Relaxed structures from a DFT study of an adlayer of SiCl on Si-terminated Mo5Si3(110)

They can include metastable forms and reference structures, such as a clean host or a free molecule. Learned potentials proposed many of the starting structures, and made any amorphous part.

A slab (Cl7Mo30Si31), relaxed in rev-vdW-DF2 with the first 21 atoms held:
68
Lattice="10.0396 0 0 -0.743 10.012 0 0 0 25" pbc="T T F"
Si 9.141 0.834 6
Si 7.344 2.503 6
Si 5.547 4.172 6
Si 3.75 5.84 6
Si 1.953 7.509 6
Si 0.156 9.178 6
Mo 6.842 0.161 7.01
Mo 1.4 1.508 7.01
Mo 3.248 3.498 7.01
Mo 7.846 4.845 7.01
Mo -0.346 6.835 7.01
Mo 4.251 8.183 7.01
Si 4.121 0.834 7.129
Si 0.527 4.172 7.129
Si 6.973 7.509 7.129
Mo 8.93 2.409 8.058
Mo 5.758 2.597 8.058
Mo 5.335 5.746 8.058
Mo 2.164 5.935 8.058
Mo 1.741 9.083 8.058
Mo 8.61 9.272 8.058
Mo 4.997 0.006 9.433
Si 0.778 0.844 9.386
Si 7.472 0.832 9.373
Mo 3.239 1.659 9.433
Mo 1.419 3.35 9.421
Si 3.881 4.157 9.422
Si 7.214 4.164 9.402
Mo -0.369 4.996 9.418
Mo 7.848 6.668 9.429
Si 0.28 7.512 9.356
Si 3.642 7.505 9.42
Mo 6.079 8.338 9.433
Mo 8.914 2.422 10.748
Mo 1.752 9.069 10.744
Mo 8.65 9.234 10.733
Mo 5.753 2.598 10.774
Mo 5.335 5.729 10.793
Mo 2.141 5.954 10.758
Si 0.509 4.164 11.738
Mo -0.372 6.82 11.732
Si 6.966 7.517 11.732
Mo 6.848 0.186 11.766
Si 4.107 0.84 11.785
Mo 1.357 1.412 11.798
Mo 7.872 4.866 11.844
Mo 3.154 3.503 11.891
Mo 4.26 8.213 11.897
Si 9.086 0.725 12.803
Si 5.458 4.048 12.836
Si 3.644 5.793 12.81
Si 1.892 7.532 12.811
Si 7.442 2.486 12.864
Si 0.137 9.165 12.959
Si 1.855 2.775 13.879
Si 8.76 6.216 14.006
Si 5.986 9.159 14.012
Si 9.532 2.462 14.39
Si 6.554 5.364 14.45
Si 4.868 7.045 14.404
Si 8.306 8.498 14.588
Cl 0.022 5.479 15.493
Cl 6.025 0.345 15.583
Cl 2.765 2.341 15.7
Cl 3.811 7.158 16.183
Cl 6.646 4.407 16.285
Cl 9.299 1.989 16.392
Cl 8.634 8.608 16.635

A slab (Cl8Mo30Si32), relaxed in rev-vdW-DF2 with the first 21 atoms held:
70
Lattice="10.0396 0 0 -0.743 10.012 0 0 0 25" pbc="T T F"
Si 9.141 0.834 6
Si 7.344 2.503 6
Si 5.547 4.172 6
Si 3.75 5.84 6
Si 1.953 7.509 6
Si 0.156 9.178 6
Mo 6.842 0.161 7.01
Mo 1.4 1.508 7.01
Mo 3.248 3.498 7.01
Mo 7.846 4.845 7.01
Mo -0.346 6.835 7.01
Mo 4.251 8.183 7.01
Si 4.121 0.834 7.129
Si 0.527 4.172 7.129
Si 6.973 7.509 7.129
Mo 8.93 2.409 8.058
Mo 5.758 2.597 8.058
Mo 5.335 5.746 8.058
Mo 2.164 5.935 8.058
Mo 1.741 9.083 8.058
Mo 8.61 9.272 8.058
Si 0.258 7.496 9.334
Mo 5.005 0.004 9.441
Si 0.794 0.85 9.421
Si 7.468 0.85 9.381
Mo 3.234 1.655 9.44
Mo 1.415 3.346 9.435
Si 3.898 4.153 9.408
Si 7.216 4.166 9.399
Mo 9.666 4.99 9.416
Mo 7.837 6.662 9.425
Si 3.676 7.518 9.438
Mo 6.087 8.348 9.438
Mo 2.167 5.948 10.694
Mo 1.742 9.012 10.685
Mo 8.638 9.255 10.709
Mo 8.952 2.412 10.764
Mo 5.781 2.62 10.766
Mo 5.295 5.768 10.809
Mo -0.41 6.783 11.707
Si 6.934 7.526 11.736
Mo 6.886 0.188 11.796
Si 4.158 0.918 11.755
Mo 3.16 3.561 11.839
Si 0.51 4.179 11.757
Mo 7.833 4.846 11.847
Mo 1.51 1.304 11.938
Mo 4.19 8.352 12.03
Si 9.123 0.765 12.769
Si 5.437 4.04 12.831
Si 3.63 5.827 12.841
Si 1.764 7.376 12.818
Si 7.451 2.491 12.882
Si -0.068 8.978 12.975
Si 2.209 9.67 13.472
Si 1.809 3.046 13.831
Si 8.759 6.201 13.982
Si 6.033 9.188 14.059
Si 9.588 2.451 14.374
Si 6.563 5.318 14.424
Si 4.927 7.037 14.43
Si 8.242 8.406 14.699
Cl 0.01 5.491 15.487
Cl 2.214 9.936 15.533
Cl 6.252 0.414 15.666
Cl 2.707 3.332 15.691
Cl 6.728 4.355 16.253
Cl 3.996 7.074 16.279
Cl 9.563 1.869 16.361
Cl 8.538 8.492 16.744

A slab (Cl8Mo30Si32), relaxed in rev-vdW-DF2 with the first 21 atoms held:
70
Lattice="10.0396 0 0 -0.743 10.012 0 0 0 25" pbc="T T F"
Si 9.141 0.834 6
Si 7.344 2.503 6
Si 5.547 4.172 6
Si 3.75 5.84 6
Si 1.953 7.509 6
Si 0.156 9.178 6
Mo 6.842 0.161 7.01
Mo 1.4 1.508 7.01
Mo 3.248 3.498 7.01
Mo 7.846 4.845 7.01
Mo -0.346 6.835 7.01
Mo 4.251 8.183 7.01
Si 4.121 0.834 7.129
Si 0.527 4.172 7.129
Si 6.973 7.509 7.129
Mo 8.93 2.409 8.058
Mo 5.758 2.597 8.058
Mo 5.335 5.746 8.058
Mo 2.164 5.935 8.058
Mo 1.741 9.083 8.058
Mo 8.61 9.272 8.058
Si 0.259 7.496 9.334
Mo 5.005 0.004 9.441
Si 0.794 0.85 9.421
Si 7.468 0.85 9.381
Mo 3.234 1.656 9.44
Mo 1.416 3.346 9.436
Si 3.898 4.153 9.408
Si 7.216 4.167 9.399
Mo 9.666 4.99 9.416
Mo 7.838 6.662 9.426
Si 3.675 7.518 9.438
Mo 6.087 8.349 9.438
Mo 2.167 5.948 10.695
Mo 1.742 9.013 10.685
Mo 8.638 9.255 10.708
Mo 8.952 2.412 10.764
Mo 5.781 2.621 10.766
Mo 5.295 5.769 10.809
Mo -0.409 6.783 11.706
Si 6.933 7.526 11.736
Mo 6.886 0.188 11.796
Si 4.158 0.919 11.755
Mo 3.16 3.563 11.84
Si 0.51 4.18 11.756
Mo 7.835 4.846 11.847
Mo 1.511 1.307 11.94
Mo 4.187 8.354 12.03
Si 9.123 0.765 12.768
Si 5.438 4.042 12.831
Si 3.632 5.828 12.841
Si 1.765 7.378 12.816
Si 7.452 2.49 12.881
Si -0.067 8.979 12.975
Si 2.21 9.671 13.473
Si 1.811 3.046 13.833
Si 8.759 6.204 13.983
Si 6.03 9.189 14.059
Si 9.589 2.453 14.372
Si 6.565 5.318 14.424
Si 4.928 7.037 14.432
Si 8.241 8.41 14.699
Cl 0.014 5.496 15.486
Cl 2.213 9.935 15.534
Cl 6.249 0.418 15.665
Cl 2.708 3.33 15.693
Cl 6.731 4.353 16.252
Cl 3.998 7.073 16.281
Cl 9.562 1.871 16.36
Cl 8.543 8.496 16.743

A slab (Cl8Mo30Si32), relaxed in rev-vdW-DF2 with the first 21 atoms held:
70
Lattice="10.0396 0 0 -0.743 10.012 0 0 0 25" pbc="T T F"
Si 9.141 0.834 6
Si 7.344 2.503 6
Si 5.547 4.172 6
Si 3.75 5.84 6
Si 1.953 7.509 6
Si 0.156 9.178 6
Mo 6.842 0.161 7.01
Mo 1.4 1.508 7.01
Mo 3.248 3.498 7.01
Mo 7.846 4.845 7.01
Mo -0.346 6.835 7.01
Mo 4.251 8.183 7.01
Si 4.121 0.834 7.129
Si 0.527 4.172 7.129
Si 6.973 7.509 7.129
Mo 8.93 2.409 8.058
Mo 5.758 2.597 8.058
Mo 5.335 5.746 8.058
Mo 2.164 5.935 8.058
Mo 1.741 9.083 8.058
Mo 8.61 9.272 8.058
Si 0.783 0.843 9.31
Si 7.468 0.831 9.384
Si 3.859 4.157 9.414
Si 7.21 4.183 9.418
Mo 9.667 4.99 9.44
Mo 7.863 6.673 9.397
Si 0.276 7.509 9.384
Si 3.639 7.499 9.418
Mo 6.073 8.335 9.397
Mo 4.262 10.01 9.44
Mo 3.24 1.651 9.475
Mo 1.406 3.353 9.475
Mo 8.654 9.321 10.686
Mo 5.755 2.55 10.753
Mo 8.893 2.463 10.755
Mo 5.316 5.725 10.761
Mo 2.117 5.928 10.752
Mo 1.799 9.051 10.755
Mo 1.305 1.407 11.615
Si 6.98 7.518 11.622
Mo 6.913 0.119 11.803
Si 4.199 0.713 11.843
Si 0.401 4.241 11.844
Mo -0.393 6.903 11.803
Mo 3.118 3.357 11.935
Mo 7.776 4.93 11.923
Mo 4.341 8.12 11.923
Si 9.094 0.9 12.842
Si 7.33 2.501 12.796
Si 5.412 4.011 12.768
Si 3.599 5.693 12.768
Si 1.951 7.495 12.796
Si 0.225 9.137 12.842
Si 3.323 1.668 13.889
Si 1.417 3.436 13.889
Si 8.251 7.01 13.877
Si 6.38 8.748 13.877
Si 6.542 5.29 14.36
Si 4.789 6.915 14.36
Si 1.744 0.162 14.815
Si 0.032 1.75 14.815
Cl 4.689 2.069 15.43
Cl 1.715 4.827 15.431
Cl 9.1 7.095 15.789
Cl 6.404 9.598 15.79
Cl 6.874 4.489 16.22
Cl 3.966 7.188 16.219
Cl 9.339 2.211 16.695
Cl 1.516 9.477 16.694

A slab (Cl8Mo30Si32), relaxed in rev-vdW-DF2 with the first 21 atoms held:
70
Lattice="10.0396 0 0 -0.743 10.012 0 0 0 25" pbc="T T F"
Si 9.141 0.834 6
Si 7.344 2.503 6
Si 5.547 4.172 6
Si 3.75 5.84 6
Si 1.953 7.509 6
Si 0.156 9.178 6
Mo 6.842 0.161 7.01
Mo 1.4 1.508 7.01
Mo 3.248 3.498 7.01
Mo 7.846 4.845 7.01
Mo -0.346 6.835 7.01
Mo 4.251 8.183 7.01
Si 4.121 0.834 7.129
Si 0.527 4.172 7.129
Si 6.973 7.509 7.129
Mo 8.93 2.409 8.058
Mo 5.758 2.597 8.058
Mo 5.335 5.746 8.058
Mo 2.164 5.935 8.058
Mo 1.741 9.083 8.058
Mo 8.61 9.272 8.058
Si 7.467 0.838 9.348
Si 0.272 7.491 9.336
Mo 5.005 0.007 9.444
Si 0.81 0.836 9.39
Mo 3.24 1.668 9.427
Si 3.887 4.186 9.373
Si 7.19 4.204 9.408
Mo 7.846 6.678 9.419
Mo 6.075 8.338 9.433
Mo 1.416 3.345 9.488
Mo 9.663 4.99 9.454
Si 3.664 7.509 9.457
Mo 8.922 2.439 10.693
Mo 2.15 5.926 10.737
Mo 1.761 9.007 10.678
Mo 8.621 9.283 10.7
Mo 5.809 2.59 10.765
Mo 5.295 5.761 10.824
Mo 6.868 0.161 11.738
Mo 3.323 3.514 11.747
Mo -0.413 6.847 11.715
Si 6.945 7.519 11.728
Si 4.117 0.919 11.762
Mo 1.413 1.373 11.872
Si 0.518 4.183 11.876
Mo 7.842 4.864 11.886
Mo 4.202 8.362 12.078
Si 9.122 0.861 12.709
Si 7.39 2.476 12.792
Si 1.749 7.438 12.836
Si 5.514 4.05 12.854
Si 3.573 5.874 12.915
Si -0.092 9.061 12.97
Si 2.174 9.744 13.486
Si 1.01 2.827 13.851
Si 8.809 6.323 13.996
Si 6.033 9.278 14.05
Si 2.953 3.951 14.229
Si 6.623 5.386 14.431
Si 4.998 7.126 14.421
Si 8.246 8.54 14.695
Cl 9.727 2.386 15.443
Cl 2.942 0.208 15.511
Cl 0.138 5.758 15.495
Cl 6.261 0.591 15.591
Cl 3.796 3.671 16.084
Cl 6.977 4.584 16.308
Cl 4.042 7.26 16.255
Cl 8.598 8.857 16.704

A slab (Cl9Mo30Si33), relaxed in rev-vdW-DF2 with the first 21 atoms held:
72
Lattice="10.0396 0 0 -0.743 10.012 0 0 0 25" pbc="T T F"
Si 9.141 0.834 6
Si 7.344 2.503 6
Si 5.547 4.172 6
Si 3.75 5.84 6
Si 1.953 7.509 6
Si 0.156 9.178 6
Mo 6.842 0.161 7.01
Mo 1.4 1.508 7.01
Mo 3.248 3.498 7.01
Mo 7.846 4.845 7.01
Mo -0.346 6.835 7.01
Mo 4.251 8.183 7.01
Si 4.121 0.834 7.129
Si 0.527 4.172 7.129
Si 6.973 7.509 7.129
Mo 8.93 2.409 8.058
Mo 5.758 2.597 8.058
Mo 5.335 5.746 8.058
Mo 2.164 5.935 8.058
Mo 1.741 9.083 8.058
Mo 8.61 9.272 8.058
Si 3.607 7.492 9.342
Si 0.782 0.838 9.397
Si 7.451 0.823 9.398
Mo 1.425 3.339 9.415
Si 3.865 4.188 9.371
Si 7.21 4.176 9.374
Mo -0.355 4.989 9.411
Mo 7.874 6.682 9.427
Si 0.292 7.501 9.412
Mo 5 0.007 9.45
Mo 3.228 1.648 9.456
Mo 6.086 8.318 9.458
Mo 8.953 2.389 10.726
Mo 5.714 2.612 10.739
Mo 5.355 5.752 10.753
Mo 2.177 5.925 10.758
Mo 1.721 9.119 10.807
Mo 8.641 9.273 10.751
Mo 4.215 8.173 11.626
Si 0.557 4.153 11.728
Si 4.11 0.824 11.84
Mo 3.256 3.524 11.78
Mo 7.85 4.775 11.751
Si 7.06 7.409 11.807
Mo 6.838 0.111 11.908
Mo 1.436 1.579 11.874
Mo -0.316 6.737 11.859
Si 9.149 0.921 12.818
Si 7.288 2.448 12.757
Si 5.634 4.269 12.849
Si 1.901 7.46 12.799
Si 3.819 5.878 12.864
Si 0.065 9.115 12.855
Si 9.178 5.31 13.845
Si 6.36 8.471 13.789
Si 5.594 0.832 13.93
Si 2.481 2.621 14.035
Si 8.934 2.93 14.383
Si 2.086 0.286 14.54
Si 4.751 2.918 14.53
Si 4.648 7.169 14.743
Si 2.573 8.238 14.886
Cl 7.819 8.951 15.24
Cl 1.626 3.905 15.48
Cl 8.642 5.904 15.762
Cl 5.608 0.129 15.955
Cl 1.093 0.617 16.344
Cl 8.282 2.572 16.321
Cl 4.895 3.367 16.535
Cl 5.262 6.603 16.647
Cl 1.641 7.477 16.579

A slab (Cl9Mo30Si33), relaxed in rev-vdW-DF2 with the first 21 atoms held:
72
Lattice="10.0396 0 0 -0.743 10.012 0 0 0 25" pbc="T T F"
Si 9.141 0.834 6
Si 7.344 2.503 6
Si 5.547 4.172 6
Si 3.75 5.84 6
Si 1.953 7.509 6
Si 0.156 9.178 6
Mo 6.842 0.161 7.01
Mo 1.4 1.508 7.01
Mo 3.248 3.498 7.01
Mo 7.846 4.845 7.01
Mo -0.346 6.835 7.01
Mo 4.251 8.183 7.01
Si 4.121 0.834 7.129
Si 0.527 4.172 7.129
Si 6.973 7.509 7.129
Mo 8.93 2.409 8.058
Mo 5.758 2.597 8.058
Mo 5.335 5.746 8.058
Mo 2.164 5.935 8.058
Mo 1.741 9.083 8.058
Mo 8.61 9.272 8.058
Si 7.256 4.183 9.313
Si 0.252 7.485 9.342
Si 0.801 0.829 9.415
Si 7.445 0.834 9.423
Si 3.884 4.153 9.419
Mo -0.354 4.998 9.427
Mo 7.837 6.675 9.41
Si 3.652 7.53 9.444
Mo 5 0.014 9.454
Mo 3.242 1.651 9.454
Mo 1.427 3.339 9.464
Mo 6.073 8.344 9.47
Mo 8.994 2.383 10.727
Mo 5.852 2.716 10.661
Mo 2.183 5.909 10.702
Mo 1.703 8.968 10.682
Mo 8.589 9.258 10.705
Mo 5.291 5.788 10.798
Si 4.136 0.864 11.741
Mo 7.876 4.88 11.688
Mo -0.425 6.766 11.745
Si 0.571 4.145 11.794
Si 6.919 7.542 11.758
Mo 1.499 1.301 11.913
Mo 3.307 3.431 11.936
Mo 6.756 0.369 11.963
Mo 4.173 8.276 12.086
Si 9.096 0.735 12.768
Si 3.619 5.753 12.812
Si 1.762 7.327 12.823
Si 7.686 2.723 12.916
Si 5.666 4.297 12.909
Si -0.005 9.016 12.86
Si 5.429 1.998 13.503
Si 2.233 9.607 13.473
Si 1.808 3.097 13.848
Si 8.467 5.895 14.005
Si 6.241 8.992 13.981
Si 9.661 2.35 14.388
Si 4.561 7.14 14.444
Si 8.497 8.21 14.485
Si 6.259 5.577 14.827
Cl 2.956 0.102 15.486
Cl 9.64 5.058 15.545
Cl 5.468 2.152 15.576
Cl 2.486 3.568 15.766
Cl 3.289 7.1 16.081
Cl 5.838 9.297 16.055
Cl 9.476 1.692 16.337
Cl 9.17 8.309 16.446
Cl 6.281 5.104 16.834

A slab (Cl9Mo30Si33), relaxed in rev-vdW-DF2 with the first 21 atoms held:
72
Lattice="10.0396 0 0 -0.743 10.012 0 0 0 25" pbc="T T F"
Si 9.141 0.834 6
Si 7.344 2.503 6
Si 5.547 4.172 6
Si 3.75 5.84 6
Si 1.953 7.509 6
Si 0.156 9.178 6
Mo 6.842 0.161 7.01
Mo 1.4 1.508 7.01
Mo 3.248 3.498 7.01
Mo 7.846 4.845 7.01
Mo -0.346 6.835 7.01
Mo 4.251 8.183 7.01
Si 4.121 0.834 7.129
Si 0.527 4.172 7.129
Si 6.973 7.509 7.129
Mo 8.93 2.409 8.058
Mo 5.758 2.597 8.058
Mo 5.335 5.746 8.058
Mo 2.164 5.935 8.058
Mo 1.741 9.083 8.058
Mo 8.61 9.272 8.058
Si 0.772 0.826 9.335
Mo 5.016 0.001 9.433
Si 7.456 0.835 9.394
Mo 3.24 1.653 9.434
Mo 1.418 3.334 9.415
Si 3.864 4.165 9.407
Si 7.235 4.191 9.408
Mo -0.351 4.983 9.449
Mo 7.88 6.686 9.415
Si 0.298 7.528 9.358
Si 3.604 7.515 9.38
Mo 6.085 8.325 9.475
Mo 5.783 2.6 10.732
Mo 2.146 5.915 10.727
Mo 8.608 9.304 10.717
Mo 8.941 2.421 10.759
Mo 5.323 5.753 10.762
Mo 1.755 9.088 10.772
Mo 1.436 1.466 11.694
Mo -0.328 6.846 11.678
Mo 4.258 8.167 11.741
Si 4.155 0.791 11.783
Si 0.627 4.099 11.795
Si 7.053 7.486 11.785
Mo 6.828 0.172 11.909
Mo 3.231 3.429 11.872
Mo 7.893 4.99 11.957
Si 5.544 4.149 12.738
Si 9.193 0.89 12.842
Si 7.399 2.545 12.825
Si 3.619 5.787 12.768
Si 1.926 7.552 12.825
Si 0.031 9.105 12.822
Si 9.525 4.568 13.823
Si 6.276 8.637 13.774
Si 5.687 1.069 13.933
Si 2.447 1.547 13.916
Si 6.822 5.655 14.122
Si 4.312 2.897 14.324
Si 4.832 6.912 14.379
Si 1.62 9.206 14.583
Si 9.145 2.386 14.698
Cl 0.567 5.668 15.238
Cl 7.735 8.587 15.312
Cl 1.176 2.15 15.732
Cl 5.476 0.131 15.825
Cl 7.324 5.152 16.082
Cl 4.216 3.602 16.262
Cl 4.079 6.983 16.297
Cl 8.182 1.973 16.487
Cl 1.132 8.81 16.56

A slab (Cl10Mo30Si34), relaxed in rev-vdW-DF2 with the first 21 atoms held:
74
Lattice="10.0396 0 0 -0.743 10.012 0 0 0 25" pbc="T T F"
Si 9.141 0.834 6
Si 7.344 2.503 6
Si 5.547 4.172 6
Si 3.75 5.84 6
Si 1.953 7.509 6
Si 0.156 9.178 6
Mo 6.842 0.161 7.01
Mo 1.4 1.508 7.01
Mo 3.248 3.498 7.01
Mo 7.846 4.845 7.01
Mo -0.346 6.835 7.01
Mo 4.251 8.183 7.01
Si 4.121 0.834 7.129
Si 0.527 4.172 7.129
Si 6.973 7.509 7.129
Mo 8.93 2.409 8.058
Mo 5.758 2.597 8.058
Mo 5.335 5.746 8.058
Mo 2.164 5.935 8.058
Mo 1.741 9.083 8.058
Mo 8.61 9.272 8.058
Mo 5.013 0.015 9.435
Si 0.792 0.847 9.424
Si 7.452 0.857 9.424
Mo 3.236 1.655 9.411
Si 3.897 4.156 9.373
Si 7.243 4.178 9.369
Mo -0.362 4.997 9.426
Mo 7.84 6.663 9.421
Si 0.248 7.479 9.356
Si 3.658 7.544 9.428
Mo 1.428 3.341 9.46
Mo 6.089 8.357 9.464
Mo 5.809 2.703 10.728
Mo 5.297 5.799 10.747
Mo 2.175 5.954 10.684
Mo 1.716 8.98 10.666
Mo 8.613 9.251 10.687
Mo 8.955 2.417 10.766
Si 4.12 0.861 11.673
Si 6.956 7.512 11.744
Mo 3.249 3.482 11.793
Si 0.535 4.19 11.772
Mo 7.858 4.79 11.842
Mo -0.441 6.794 11.791
Mo 6.807 0.372 11.931
Mo 1.486 1.354 11.929
Mo 4.29 8.255 12.02
Si 9.109 0.76 12.716
Si 5.616 4.257 12.812
Si 3.663 5.765 12.8
Si 1.796 7.334 12.837
Si 0.027 9.048 12.866
Si 5.282 2.006 13.45
Si 7.725 2.709 13.367
Si 2.302 9.601 13.426
Si 1.956 3.236 13.785
Si 8.578 5.846 14.033
Si 6.245 8.976 13.971
Si -0.025 2.18 14.308
Si 4.796 6.948 14.45
Si 8.52 8.194 14.454
Cl 0.07 5.255 15.342
Si 6.581 5.614 15.317
Cl 3.37 0.175 15.382
Si 6.894 3.276 15.736
Cl 2.728 3.661 15.66
Cl 5.982 9.782 15.908
Cl 0.327 1.251 16.107
Cl 3.508 7.144 16.067
Cl 9.252 8.204 16.398
Cl 5.313 2.516 16.839
Cl 8.295 3.313 17.27
Cl 6.616 6.33 17.278

A slab (Cl10Mo30Si34), relaxed in rev-vdW-DF2 with the first 21 atoms held:
74
Lattice="10.0396 0 0 -0.743 10.012 0 0 0 25" pbc="T T F"
Si 9.141 0.834 6
Si 7.344 2.503 6
Si 5.547 4.172 6
Si 3.75 5.84 6
Si 1.953 7.509 6
Si 0.156 9.178 6
Mo 6.842 0.161 7.01
Mo 1.4 1.508 7.01
Mo 3.248 3.498 7.01
Mo 7.846 4.845 7.01
Mo -0.346 6.835 7.01
Mo 4.251 8.183 7.01
Si 4.121 0.834 7.129
Si 0.527 4.172 7.129
Si 6.973 7.509 7.129
Mo 8.93 2.409 8.058
Mo 5.758 2.597 8.058
Mo 5.335 5.746 8.058
Mo 2.164 5.935 8.058
Mo 1.741 9.083 8.058
Mo 8.61 9.272 8.058
Mo 5.02 0.011 9.446
Si 0.771 0.844 9.389
Si 7.464 0.829 9.422
Mo 3.236 1.65 9.44
Mo 1.432 3.333 9.425
Si 3.876 4.171 9.354
Si 7.219 4.165 9.358
Mo 7.881 6.682 9.397
Si 0.283 7.516 9.381
Si 3.609 7.508 9.359
Mo 6.091 8.329 9.422
Mo -0.358 4.987 9.473
Mo 5.759 2.591 10.745
Mo 5.295 5.745 10.738
Mo 2.151 5.926 10.742
Mo 1.75 9.132 10.749
Mo 8.956 2.383 10.779
Mo 8.64 9.285 10.753
Si 7.041 7.452 11.725
Mo 4.277 8.142 11.68
Si 4.14 0.82 11.819
Mo 1.503 1.516 11.844
Mo 3.251 3.519 11.76
Si 0.613 4.123 11.777
Mo 7.759 4.881 11.766
Mo -0.342 6.827 11.789
Mo 6.873 0.044 11.951
Si 1.966 7.537 12.708
Si 7.307 2.46 12.798
Si 0.115 9.154 12.791
Si 9.173 0.849 12.862
Si 5.511 4.145 12.852
Si 3.734 5.839 12.851
Si 9.27 4.419 13.655
Si 5.551 0.737 13.924
Si 6.826 5.872 13.899
Si 6.28 8.36 13.872
Si 2.498 2.71 14
Cl -0.177 6.381 14.339
Si 2.094 0.374 14.427
Si 4.733 2.799 14.629
Si 8.772 2.342 14.664
Si 4.464 7.121 14.753
Si 2.444 8.296 14.889
Cl 7.694 8.707 15.414
Cl 1.65 3.933 15.503
Cl 7.441 5.17 15.817
Cl 5.476 0.01 15.956
Cl 1.049 0.716 16.211
Cl 8.192 2.072 16.612
Cl 4.847 3.223 16.644
Cl 1.525 7.725 16.674
Cl 4.8 6.63 16.762

A slab (Cl11Mo30Si35), relaxed in rev-vdW-DF2 with the first 21 atoms held:
76
Lattice="10.0396 0 0 -0.743 10.012 0 0 0 25" pbc="T T F"
Si 9.141 0.834 6
Si 7.344 2.503 6
Si 5.547 4.172 6
Si 3.75 5.84 6
Si 1.953 7.509 6
Si 0.156 9.178 6
Mo 6.842 0.161 7.01
Mo 1.4 1.508 7.01
Mo 3.248 3.498 7.01
Mo 7.846 4.845 7.01
Mo -0.346 6.835 7.01
Mo 4.251 8.183 7.01
Si 4.121 0.834 7.129
Si 0.527 4.172 7.129
Si 6.973 7.509 7.129
Mo 8.93 2.409 8.058
Mo 5.758 2.597 8.058
Mo 5.335 5.746 8.058
Mo 2.164 5.935 8.058
Mo 1.741 9.083 8.058
Mo 8.61 9.272 8.058
Si 3.869 4.179 9.346
Mo 5.013 0.009 9.448
Si 0.779 0.841 9.403
Si 7.462 0.824 9.406
Mo 3.234 1.654 9.441
Mo 1.427 3.336 9.434
Si 7.231 4.175 9.369
Mo 7.886 6.686 9.411
Si 0.284 7.524 9.38
Si 3.603 7.501 9.358
Mo 6.089 8.33 9.442
Mo -0.354 4.99 9.465
Mo 8.95 2.376 10.748
Mo 5.775 2.595 10.728
Mo 5.313 5.735 10.731
Mo 2.132 5.916 10.753
Mo 1.748 9.136 10.754
Mo 8.627 9.298 10.776
Mo 3.256 3.503 11.73
Si 7.063 7.433 11.742
Mo 4.281 8.13 11.677
Si 4.137 0.823 11.833
Si 0.558 4.134 11.793
Mo 7.786 4.845 11.825
Mo -0.33 6.842 11.796
Mo 6.843 0.108 11.935
Mo 1.483 1.524 11.894
Si 1.98 7.545 12.709
Si 7.354 2.488 12.764
Si 5.507 4.117 12.83
Si 3.718 5.817 12.8
Si 0.117 9.168 12.814
Si 9.136 0.883 12.892
Si 9.214 4.292 13.785
Si 6.147 8.38 13.763
Si 5.582 0.826 13.947
Si 6.772 5.865 13.922
Si 2.531 2.71 13.994
Cl -0.232 6.403 14.284
Si 2.084 0.34 14.489
Si 4.747 2.858 14.666
Si 4.47 7.007 14.738
Si 2.497 8.289 14.9
Si 9.229 2.149 14.954
Cl 1.793 4.226 15.314
Cl 7.52 8.669 15.326
Cl 7.498 5.166 15.819
Cl 4.53 9.982 15.942
Cl 7.676 2.018 16.329
Si 0.813 1.048 16.358
Cl 4.828 3.357 16.657
Cl 1.562 7.749 16.686
Cl 4.862 6.671 16.775
Cl 9.125 9.775 17.642
Cl 1.96 2.083 17.723

A slab (Cl11Mo30Si35), relaxed in rev-vdW-DF2 with the first 21 atoms held:
76
Lattice="10.0396 0 0 -0.743 10.012 0 0 0 25" pbc="T T F"
Si 9.141 0.834 6
Si 7.344 2.503 6
Si 5.547 4.172 6
Si 3.75 5.84 6
Si 1.953 7.509 6
Si 0.156 9.178 6
Mo 6.842 0.161 7.01
Mo 1.4 1.508 7.01
Mo 3.248 3.498 7.01
Mo 7.846 4.845 7.01
Mo -0.346 6.835 7.01
Mo 4.251 8.183 7.01
Si 4.121 0.834 7.129
Si 0.527 4.172 7.129
Si 6.973 7.509 7.129
Mo 8.93 2.409 8.058
Mo 5.758 2.597 8.058
Mo 5.335 5.746 8.058
Mo 2.164 5.935 8.058
Mo 1.741 9.083 8.058
Mo 8.61 9.272 8.058
Si 0.757 0.799 9.34
Mo 5.035 0.033 9.435
Mo 3.243 1.661 9.412
Mo 1.421 3.318 9.389
Si 3.867 4.16 9.405
Si 7.228 4.197 9.429
Mo -0.354 4.983 9.444
Mo 7.871 6.681 9.421
Si 0.284 7.513 9.366
Si 3.63 7.528 9.354
Mo 6.095 8.344 9.442
Si 7.464 0.829 9.45
Mo 8.944 2.385 10.749
Mo 2.223 5.902 10.736
Mo 1.738 9.102 10.704
Mo 5.75 2.654 10.766
Mo 5.3 5.744 10.776
Mo 8.596 9.3 10.832
Mo 1.48 1.478 11.641
Si 0.636 4.136 11.689
Mo -0.325 6.899 11.706
Si 6.972 7.522 11.726
Mo 4.211 8.124 11.724
Si 4.17 0.773 11.759
Mo 3.241 3.419 11.889
Mo 7.905 4.99 12.046
Mo 6.801 0.257 12.151
Si 7.398 2.626 12.693
Si 5.577 4.268 12.845
Si 1.907 7.537 12.754
Si 0.232 9.211 12.837
Si 9.199 0.893 12.964
Si 3.736 5.904 13.069
Si 9.658 4.259 13.804
Si 5.775 8.309 13.768
Si 2.403 1.57 13.945
Si 7.43 6.455 14.123
Si 4.377 2.834 14.325
Si 1.478 5.658 14.275
Si 6.01 1.129 14.441
Si 2.095 9.233 14.666
Si 0.207 2.109 14.808
Si 3.944 7.54 15.053
Cl 8.81 7.778 15.064
Cl 7.378 2.271 15.631
Cl 6.91 5.442 15.87
Cl 5.263 0.176 16.22
Cl 4.082 3.727 16.166
Cl 1.358 5.768 16.357
Cl 1.226 9.15 16.56
Cl 4.316 7.069 17.055
Si -0.013 2.034 17.234
Cl 9.069 0.328 17.881
Cl 9.026 3.658 18.019
Cl 1.847 2.113 18.104
